Relaxed structures: R-3m PtCoO2(01-12) on P6/mmm AlB2(10-11)

5 cells of PtCoO2(01-12) on 7 of AlB2(10-11), with [4-1-3-1] along [1-543]; the film is strained by +2.5% and −1.9% in the plane and −0.1% along its normal. The learned potential PET-MAD placed the film on the substrate, for up to three pairs of terminations. DFT then relaxed up to 6 Å on each side of the interface, with the rest of the substrate held and the rest of the film rigid, and the same atoms of each slab alone.

The interface (42 Al, 84 B, 25 Co, 50 O and 25 Pt atoms), relaxed in r2SCAN+rVV10:
226
Lattice="-7.4708 4.166 0 -5.9766 -8.332 0 0 0 35.84" pbc="T T F"
B -8.968 -6.354 6.688
B -5.979 -6.354 6.688
B -10.462 -2.188 6.688
B -7.473 -2.188 6.688
B -4.485 -2.188 6.688
B -8.968 1.978 6.688
B -5.979 1.978 6.688
Al -11.959 -3.858 6.832
Al -8.971 -3.858 6.832
Al -5.982 -3.858 6.832
Al -2.994 -3.858 6.832
Al -7.476 0.308 6.832
Al -4.488 0.308 6.832
Al -1.5 0.308 6.832
B -10.461 -5.745 7.2
B -7.473 -5.745 7.2
B -4.485 -5.745 7.2
B -8.967 -1.579 7.2
B -5.979 -1.579 7.2
B -2.991 -1.579 7.2
B -7.473 2.587 7.2
B -10.456 -4.662 8.579
B -7.468 -4.662 8.579
B -4.48 -4.662 8.579
B -8.962 -0.496 8.579
B -5.974 -0.496 8.579
B -2.985 -0.496 8.579
B -7.468 3.67 8.579
Al -8.965 -6.438 8.917
Al -5.977 -6.438 8.917
Al -10.459 -2.272 8.917
Al -7.471 -2.272 8.917
Al -4.482 -2.272 8.917
Al -8.965 1.894 8.917
Al -5.977 1.894 8.917
B -11.951 -4.111 9.226
B -8.963 -4.111 9.226
B -5.974 -4.111 9.226
B -2.986 -4.111 9.226
B -7.469 0.055 9.226
B -4.48 0.055 9.226
B -1.492 0.055 9.226
B -7.47 -7.176 10.565
B -11.952 -3.01 10.565
B -8.964 -3.01 10.565
B -5.975 -3.01 10.565
B -2.987 -3.01 10.565
B -7.47 1.156 10.565
B -4.481 1.156 10.565
Al -10.459 -4.823 10.91
Al -7.471 -4.823 10.91
Al -4.482 -4.823 10.91
Al -8.965 -0.657 10.91
Al -5.977 -0.657 10.91
Al -2.988 -0.657 10.91
Al -7.471 3.509 10.91
B -8.965 -6.638 11.248
B -5.977 -6.638 11.248
B -10.459 -2.472 11.248
B -7.471 -2.472 11.248
B -4.482 -2.472 11.248
B -8.965 1.694 11.248
B -5.977 1.694 11.248
B -8.965 -5.566 12.6
B -5.977 -5.566 12.6
B -10.459 -1.4 12.6
B -7.471 -1.4 12.6
B -4.482 -1.4 12.6
B -1.494 -1.4 12.6
B -5.977 2.766 12.6
Al -7.476 -7.371 12.913
Al -11.955 -3.213 12.945
Al -8.957 -3.188 12.95
Al -5.973 -3.172 12.947
Al -2.981 -3.204 12.941
Al -7.465 0.938 12.935
Al -4.49 0.943 12.924
B -10.462 -5.023 13.263
B -7.468 -4.985 13.262
B -4.491 -4.991 13.293
B -8.956 -0.861 13.267
B -5.977 -0.866 13.262
B -2.99 -0.86 13.251
B -7.47 3.308 13.25
B -5.984 -8.076 14.559
B -10.473 -3.951 14.62
B -7.465 -3.884 14.623
B -8.932 0.216 14.62
B -5.958 0.18 14.638
B -2.982 0.235 14.575
B -4.481 -3.872 14.66
Al -8.969 -5.751 14.963
Al -6 -5.689 14.951
Al -10.474 -1.564 15.037
Al -4.446 -1.567 15.026
Al -1.433 -1.536 14.966
Al -5.959 2.548 15.002
Al -7.47 -1.564 15.105
B -1.495 0.789 15.211
B -11.982 -3.41 15.267
B -8.987 -3.384 15.273
B -2.933 -3.381 15.294
B -7.432 0.751 15.321
B -4.471 0.753 15.258
B -6.003 -3.338 15.373
B -7.489 -6.457 16.539
B -12.022 -2.265 16.568
B -2.884 -2.221 16.601
B -4.461 1.787 16.643
B -7.405 1.912 16.628
B -9.04 -2.425 16.702
B -5.97 -2.328 16.879
Al -10.443 -4.34 17.013
Al -2.877 0.052 17.046
Al -5.916 -8.184 17.124
Al -4.539 -4.138 17.126
Al -9.005 0.249 17.055
B -6.041 -5.835 17.171
Al -7.588 -4.266 17.174
B -1.358 -1.612 17.243
Al -5.796 -0.038 17.215
B -8.969 -5.96 17.278
B -4.338 -1.839 17.312
B -10.566 -2.092 17.418
B -5.927 2.282 17.394
B -7.607 -1.938 17.491
O -5.997 -7.5 18.849
O -2.797 0.145 18.848
O -10.695 -2.312 18.862
O -7.982 -1.54 18.87
O -5.531 -0.576 18.977
Pt -6.577 -5.591 19.347
Co -11.747 -3.959 19.315
Co -3.843 -1.349 19.298
Co -1.122 -0.634 19.289
Co -9.009 -3.072 19.36
Co -6.363 -2.214 19.434
Pt -9.32 -6.344 19.453
Pt -3.948 -4.674 19.468
Pt -8.778 0.284 19.454
Pt -6.125 1.239 19.517
O -10.031 -4.538 19.925
O -7.308 -3.763 19.916
O -4.696 -2.876 19.948
O -2.113 -2.091 19.886
O -6.851 2.986 19.943
O -11.908 -3.377 21.218
O -1.18 -0.06 21.217
O -9.201 -2.553 21.254
O -6.533 -1.728 21.263
O -3.851 -0.877 21.27
Co -10.209 -4.062 21.749
Co -2.168 -1.573 21.738
Co -6.949 3.45 21.747
Pt -7.806 -6.584 21.769
Pt -5.12 -5.753 21.784
Co -7.512 -3.255 21.764
Co -4.826 -2.4 21.77
Pt -9.898 -0.761 21.82
Pt -7.221 0.093 21.792
Pt -4.523 0.93 21.801
O -8.505 -4.762 22.279
O -5.814 -3.932 22.286
O -3.136 -3.097 22.288
O -7.923 1.913 22.275
O -5.232 2.756 22.274
O -10.362 -3.592 23.579
O -7.672 -2.76 23.578
O -4.983 -1.926 23.588
O -2.292 -1.092 23.572
O -7.075 3.909 23.581
Pt -6.269 -6.778 24.098
Co -11.35 -5.113 24.099
Co -8.661 -4.279 24.099
Co -5.971 -3.446 24.099
Co -3.282 -2.613 24.099
Pt -11.051 -1.779 24.098
Pt -8.361 -0.946 24.098
Pt -5.672 -0.112 24.098
Pt -2.982 0.721 24.098
Co -8.063 2.386 24.099
O -9.652 -5.795 24.613
O -6.962 -4.962 24.613
O -4.273 -4.129 24.613
O -9.054 0.87 24.613
O -6.365 1.703 24.613
O -11.498 -4.639 25.913
O -8.809 -3.805 25.913
O -6.12 -2.972 25.913
O -3.43 -2.139 25.913
O -8.211 2.86 25.913
Co -9.802 -5.315 26.444
Co -7.112 -4.482 26.444
Co -4.423 -3.648 26.444
Pt -12.19 -2.819 26.396
Pt -9.501 -1.986 26.396
Pt -6.811 -1.153 26.396
Pt -4.122 -0.32 26.396
Pt -1.432 0.514 26.396
Co -9.204 1.351 26.444
Co -6.514 2.184 26.444
O -8.104 -5.999 26.935
O -5.414 -5.166 26.935
O -10.196 -0.167 26.935
O -7.506 0.667 26.935
O -4.817 1.5 26.935
O -9.947 -4.862 28.296
O -7.258 -4.028 28.296
O -4.568 -3.195 28.296
O -1.879 -2.362 28.296
O -6.66 2.637 28.296
Pt -5.875 -8.009 28.695
Co -8.218 -5.626 28.739
Co -5.529 -4.793 28.739
Pt -10.657 -3.01 28.695
Pt -7.967 -2.177 28.695
Pt -5.278 -1.344 28.695
Pt -2.588 -0.511 28.695
Co -10.31 0.206 28.739
Co -7.62 1.039 28.739
Co -4.931 1.873 28.739
O -6.54 -6.244 29.238
O -11.321 -1.245 29.238
O -8.632 -0.412 29.238
O -5.942 0.422 29.238
O -3.253 1.255 29.238

The strained slab of R-3m PtCoO2(01-12) alone (25 Co, 50 O and 25 Pt atoms), relaxed in r2SCAN+rVV10:
100
Lattice="-7.4708 4.166 0 -5.9766 -8.332 0 0 0 24" pbc="T T F"
O -6.007 -7.344 6.842
O -10.789 -2.345 6.842
O -8.099 -1.512 6.842
O -5.41 -0.678 6.842
O -2.72 0.155 6.842
Co -9.115 -2.955 7.35
Pt -9.356 -6.406 7.394
Pt -6.667 -5.573 7.394
Pt -3.977 -4.739 7.394
Co -11.804 -3.788 7.35
Co -6.425 -2.122 7.35
Co -3.736 -1.288 7.35
Co -1.046 -0.455 7.35
Pt -8.758 0.26 7.394
Pt -6.069 1.093 7.394
O -10.075 -4.55 7.81
O -7.385 -3.717 7.81
O -4.696 -2.884 7.81
O -2.006 -2.051 7.81
O -6.788 2.948 7.81
O -11.915 -3.417 9.164
O -9.226 -2.583 9.164
O -6.536 -1.75 9.164
O -3.847 -0.917 9.164
O -1.157 -0.084 9.164
Co -10.212 -4.108 9.646
Co -7.523 -3.275 9.646
Co -4.833 -2.442 9.646
Co -2.144 -1.608 9.646
Co -6.925 3.391 9.646
Pt -7.817 -6.607 9.688
Pt -5.128 -5.774 9.688
Pt -9.909 -0.775 9.688
Pt -7.219 0.059 9.688
Pt -4.53 0.892 9.688
O -8.51 -4.795 10.179
O -5.82 -3.961 10.179
O -3.131 -3.128 10.179
O -7.912 1.871 10.179
O -5.223 2.704 10.179
O -10.36 -3.632 11.486
O -7.67 -2.799 11.486
O -4.981 -1.965 11.486
O -2.291 -1.132 11.486
O -7.073 3.867 11.486
Pt -6.268 -6.817 12
Co -11.349 -5.151 12.001
Co -8.659 -4.318 12.001
Co -5.97 -3.485 12.001
Co -3.28 -2.652 12.001
Pt -11.049 -1.817 12
Pt -8.359 -0.984 12
Pt -5.67 -0.151 12
Pt -2.98 0.682 12
Co -8.062 2.348 12.001
O -9.65 -5.834 12.515
O -6.961 -5.001 12.515
O -4.271 -4.168 12.515
O -9.053 0.832 12.515
O -6.363 1.665 12.515
O -11.497 -4.677 13.815
O -8.807 -3.844 13.815
O -6.118 -3.011 13.815
O -3.428 -2.178 13.815
O -8.21 2.822 13.815
Co -9.8 -5.353 14.346
Co -7.111 -4.52 14.346
Co -4.421 -3.687 14.346
Pt -12.189 -2.858 14.298
Pt -9.499 -2.024 14.298
Pt -6.81 -1.191 14.298
Pt -4.12 -0.358 14.298
Pt -1.431 0.475 14.298
Co -9.202 1.312 14.346
Co -6.513 2.145 14.346
O -8.102 -6.038 14.836
O -5.413 -5.204 14.836
O -10.194 -0.205 14.836
O -7.505 0.628 14.836
O -4.815 1.461 14.836
O -9.946 -4.9 16.197
O -7.256 -4.067 16.197
O -4.567 -3.234 16.197
O -1.877 -2.401 16.197
O -6.658 2.599 16.197
Pt -5.874 -8.048 16.596
Co -8.216 -5.665 16.641
Co -5.527 -4.832 16.641
Pt -10.655 -3.049 16.596
Pt -7.966 -2.216 16.596
Pt -5.276 -1.382 16.596
Pt -2.587 -0.549 16.596
Co -10.308 0.168 16.641
Co -7.619 1.001 16.641
Co -4.929 1.834 16.641
O -6.538 -6.282 17.14
O -11.319 -1.283 17.14
O -8.63 -0.45 17.14
O -5.941 0.383 17.14
O -3.251 1.216 17.14
